Relaxed surfaces of YZr2N3 (C2/m)

Miller indices refer to the conventional cell with roughly a = 5.7 Å, b = 9.9 Å, c = 5.7 Å, beta = 109.5°. A slab's termination, or an adsorbate's site, needn't be the most stable one. Unless it was free, the lattice is the bulk crystal's, which may come from another functional.

A (10-1) slab with O added as an adsorbate (24 N, 1 O, 8 Y and 16 Zr atoms), relaxed in RPBE with the first 24 atoms held:
49
Lattice="6.6676 0 0 0 9.976 0 0 0 22.4717" pbc="T T F"
Y 6.666 1.692 6.438
N 1.711 3.378 6.428
N 1.711 6.598 6.428
Y 6.666 8.284 6.438
N 1.779 0 6.482
N 4.885 0 6.474
N 4.957 3.373 6.477
N 4.957 6.603 6.477
Zr 3.339 1.659 6.606
Zr 3.338 4.988 6.628
Zr 6.644 4.988 6.635
Zr 3.339 8.317 6.606
N 3.358 1.628 8.682
N 6.625 1.629 8.741
N 3.401 4.988 8.745
N 3.358 8.348 8.682
N 6.625 8.347 8.741
N 6.593 4.988 8.758
Zr 1.607 0 8.854
Zr 5.034 0 8.87
Y 1.646 3.316 8.866
Zr 5.012 3.315 8.861
Y 1.646 6.66 8.866
Zr 5.012 6.662 8.861
N 5.073 0 11.141
Y 3.352 1.647 11.141
Zr 6.604 1.645 11.127
Zr 3.37 4.988 11.137
Zr 6.606 4.988 11.117
Y 3.352 8.33 11.141
Zr 6.604 8.331 11.127
N 1.565 0 11.25
N 1.62 3.358 11.301
N 5.01 3.357 11.253
N 1.62 6.619 11.301
N 5.01 6.619 11.253
Zr 1.584 0 13.375
N 0.033 1.648 13.431
Zr 1.636 3.317 13.376
Zr 1.636 6.66 13.376
N 0.032 8.328 13.432
N 3.183 1.655 13.535
N 0.07 4.988 13.493
N 3.204 4.988 13.467
N 3.183 8.321 13.536
Y 4.975 3.299 13.581
Y 4.975 6.676 13.581
Zr 4.925 0 13.918
O 5.034 0.006 15.71

A (10-1) slab with O added as an adsorbate (24 N, 1 O, 8 Y and 16 Zr atoms), relaxed in RPBE with the first 24 atoms held:
49
Lattice="6.6676 0 0 0 9.976 0 0 0 22.4717" pbc="T T F"
Y 6.666 1.692 6.438
N 1.711 3.378 6.428
N 1.711 6.598 6.428
Y 6.666 8.284 6.438
N 1.779 0 6.482
N 4.885 0 6.474
N 4.957 3.373 6.477
N 4.957 6.603 6.477
Zr 3.339 1.659 6.606
Zr 3.338 4.988 6.628
Zr 6.644 4.988 6.635
Zr 3.339 8.317 6.606
N 3.358 1.628 8.682
N 6.625 1.629 8.741
N 3.401 4.988 8.745
N 3.358 8.348 8.682
N 6.625 8.347 8.741
N 6.593 4.988 8.758
Zr 1.607 0 8.854
Zr 5.034 0 8.87
Y 1.646 3.316 8.866
Zr 5.012 3.315 8.861
Y 1.646 6.66 8.866
Zr 5.012 6.662 8.861
Zr 6.604 1.645 11.125
Y 3.351 1.653 11.137
Zr 6.592 4.998 11.126
Y 3.361 8.307 11.118
Zr 6.599 8.303 11.119
N 1.57 0.002 11.214
N 5.064 0.008 11.238
Zr 3.399 5.004 11.152
N 1.618 3.354 11.317
N 5.011 3.359 11.26
N 1.624 6.594 11.264
N 5.015 6.604 11.273
Zr 1.638 6.65 13.336
N 0.127 8.31 13.305
Zr 1.615 9.942 13.331
Zr 1.632 3.318 13.383
N 3.102 8.312 13.404
N 0.012 1.619 13.497
N 0.077 4.995 13.515
N 3.21 5.001 13.486
N 3.235 1.622 13.574
Y 4.976 3.324 13.577
Zr 4.962 9.92 13.709
Y 4.974 6.839 13.817
O 5.011 8.771 15.222

A (10-1) slab (24 N, 8 Y and 16 Zr atoms), relaxed in RPBE with the first 24 atoms held:
48
Lattice="6.6676 0 0 0 9.976 0 0 0 22.4717" pbc="T T F"
Y 6.666 1.692 6.438
N 1.711 3.378 6.428
N 1.711 6.598 6.428
Y 6.666 8.284 6.438
N 1.779 0 6.482
N 4.885 0 6.474
N 4.957 3.373 6.477
N 4.957 6.603 6.477
Zr 3.339 1.659 6.606
Zr 3.338 4.988 6.628
Zr 6.644 4.988 6.635
Zr 3.339 8.317 6.606
N 3.358 1.628 8.682
N 6.625 1.629 8.741
N 3.401 4.988 8.745
N 3.358 8.348 8.682
N 6.625 8.347 8.741
N 6.593 4.988 8.758
Zr 1.607 0 8.854
Zr 5.034 0 8.87
Y 1.646 3.316 8.866
Zr 5.012 3.315 8.861
Y 1.646 6.66 8.866
Zr 5.012 6.662 8.861
Y 3.328 1.672 11.103
Zr 6.633 1.675 11.107
Zr 3.366 4.988 11.115
Zr 6.611 4.988 11.101
Y 3.328 8.304 11.103
Zr 6.633 8.301 11.107
N 1.573 0 11.228
N 5.051 0 11.222
N 5.017 3.359 11.233
N 5.018 6.617 11.233
N 1.617 3.359 11.289
N 1.617 6.617 11.289
Zr 1.637 0 13.344
Zr 4.998 0 13.34
Zr 1.637 3.332 13.366
Zr 1.637 6.644 13.366
N 0.018 1.613 13.496
N 3.264 1.609 13.546
Y 4.977 3.297 13.536
N 0.09 4.988 13.501
N 3.196 4.988 13.495
Y 4.977 6.679 13.536
N 0.018 8.363 13.496
N 3.264 8.367 13.546

A (131) slab with O added as an adsorbate (24 N, 1 O, 8 Y and 16 Zr atoms), relaxed in RPBE with the first 24 atoms held:
49
Lattice="7.4511 0 0 3.0016 8.933 0 0 0 22.4878" pbc="T T F"
N 6.26 0.395 6.447
N 4.842 3.272 6.436
Y 5.602 5.559 6.442
Y 4.118 8.586 6.44
N 1.871 1.93 6.489
N 7.902 4.819 6.502
N 3.273 6.283 6.48
N 6.452 7.856 6.473
Zr 4.126 1.128 6.635
Zr 2.575 4.082 6.623
Zr 8.583 7.06 6.617
Zr 7.103 2.612 6.654
N 2.56 4.111 8.702
N 8.582 7.028 8.693
N 4.059 1.088 8.754
N 7.144 2.63 8.765
N 5.623 5.632 8.754
N 4.173 8.552 8.757
Y 6.36 0.366 8.875
Zr 1.875 1.815 8.871
Y 4.853 3.371 8.874
Zr 7.799 4.85 8.875
Zr 3.437 6.354 8.862
Zr 6.315 7.818 8.86
Zr 4.058 1.095 11.142
Zr 7.139 2.641 11.134
Zr 5.645 5.619 11.135
Y 8.57 7.042 11.146
Zr 4.173 8.569 11.139
Y 2.593 4.097 11.151
N 7.775 4.805 11.156
N 6.359 0.416 11.305
N 1.867 1.825 11.254
N 4.927 3.349 11.298
N 3.435 6.364 11.264
N 6.316 7.83 11.251
Zr 6.358 0.383 13.378
N 7.033 2.6 13.434
Zr 4.918 3.386 13.387
N 5.582 5.538 13.44
Zr 3.386 6.334 13.382
N 4.22 1.171 13.484
N 2.739 4.176 13.535
N 8.717 7.121 13.54
N 4.06 8.537 13.5
Y 1.889 1.895 13.591
Y 6.382 7.802 13.595
Zr 7.876 4.856 13.916
O 7.794 4.796 15.711

A (131) slab with O added as an adsorbate (24 N, 1 O, 8 Y and 16 Zr atoms), relaxed in RPBE with the first 24 atoms held:
49
Lattice="7.4511 0 0 3.0016 8.933 0 0 0 22.4878" pbc="T T F"
N 6.26 0.395 6.447
N 4.842 3.272 6.436
Y 5.602 5.559 6.442
Y 4.118 8.586 6.44
N 1.871 1.93 6.489
N 7.902 4.819 6.502
N 3.273 6.283 6.48
N 6.452 7.856 6.473
Zr 4.126 1.128 6.635
Zr 2.575 4.082 6.623
Zr 8.583 7.06 6.617
Zr 7.103 2.612 6.654
N 2.56 4.111 8.702
N 8.582 7.028 8.693
N 4.059 1.088 8.754
N 7.144 2.63 8.765
N 5.623 5.632 8.754
N 4.173 8.552 8.757
Y 6.36 0.366 8.875
Zr 1.875 1.815 8.871
Y 4.853 3.371 8.874
Zr 7.799 4.85 8.875
Zr 3.437 6.354 8.862
Zr 6.315 7.818 8.86
Zr 7.177 2.594 11.123
Y 2.623 4.057 11.146
Zr 5.618 5.679 11.133
Y 8.55 7.092 11.136
Zr 4.008 1.081 11.161
N 1.864 1.814 11.239
N 3.418 6.353 11.233
N 6.305 7.846 11.235
Zr 4.189 8.574 11.161
N 6.351 0.428 11.267
N 4.938 3.365 11.287
N 7.794 4.826 11.256
Zr 6.362 0.408 13.343
N 4.311 1.239 13.327
N 3.935 8.475 13.343
Zr 4.92 3.373 13.357
Zr 7.838 4.847 13.368
Zr 3.346 6.333 13.354
N 7.051 2.642 13.494
N 5.63 5.535 13.498
N 2.654 4.181 13.566
N 8.67 7.049 13.557
Y 1.949 1.789 13.938
Y 6.324 7.916 13.936
O 2.637 0.384 15.342

A (131) slab (24 N, 8 Y and 16 Zr atoms), relaxed in RPBE with the first 24 atoms held:
48
Lattice="7.4511 0 0 3.0016 8.933 0 0 0 22.4878" pbc="T T F"
N 6.26 0.395 6.447
N 4.842 3.272 6.436
Y 5.602 5.559 6.442
Y 4.118 8.586 6.44
N 1.871 1.93 6.489
N 7.902 4.819 6.502
N 3.273 6.283 6.48
N 6.452 7.856 6.473
Zr 4.126 1.128 6.635
Zr 2.575 4.082 6.623
Zr 8.583 7.06 6.617
Zr 7.103 2.612 6.654
N 2.56 4.111 8.702
N 8.582 7.028 8.693
N 4.059 1.088 8.754
N 7.144 2.63 8.765
N 5.623 5.632 8.754
N 4.173 8.552 8.757
Y 6.36 0.366 8.875
Zr 1.875 1.815 8.871
Y 4.853 3.371 8.874
Zr 7.799 4.85 8.875
Zr 3.437 6.354 8.862
Zr 6.315 7.818 8.86
Zr 4.053 1.095 11.122
Zr 7.135 2.6 11.107
Y 2.63 4.083 11.113
Zr 5.613 5.635 11.114
Y 8.577 7.085 11.106
Zr 4.163 8.564 11.125
N 1.865 1.818 11.234
N 7.791 4.822 11.229
N 3.428 6.361 11.24
N 6.308 7.83 11.232
N 6.354 0.421 11.299
N 4.925 3.343 11.292
Zr 7.835 4.839 13.337
Zr 6.351 0.392 13.374
Zr 4.911 3.367 13.369
Zr 3.354 6.322 13.357
N 4.21 1.167 13.507
Y 1.882 1.893 13.546
N 7.032 2.631 13.49
N 5.614 5.521 13.493
N 8.676 7.055 13.545
Y 6.369 7.799 13.549
N 4.035 8.529 13.514
N 2.641 4.178 13.553
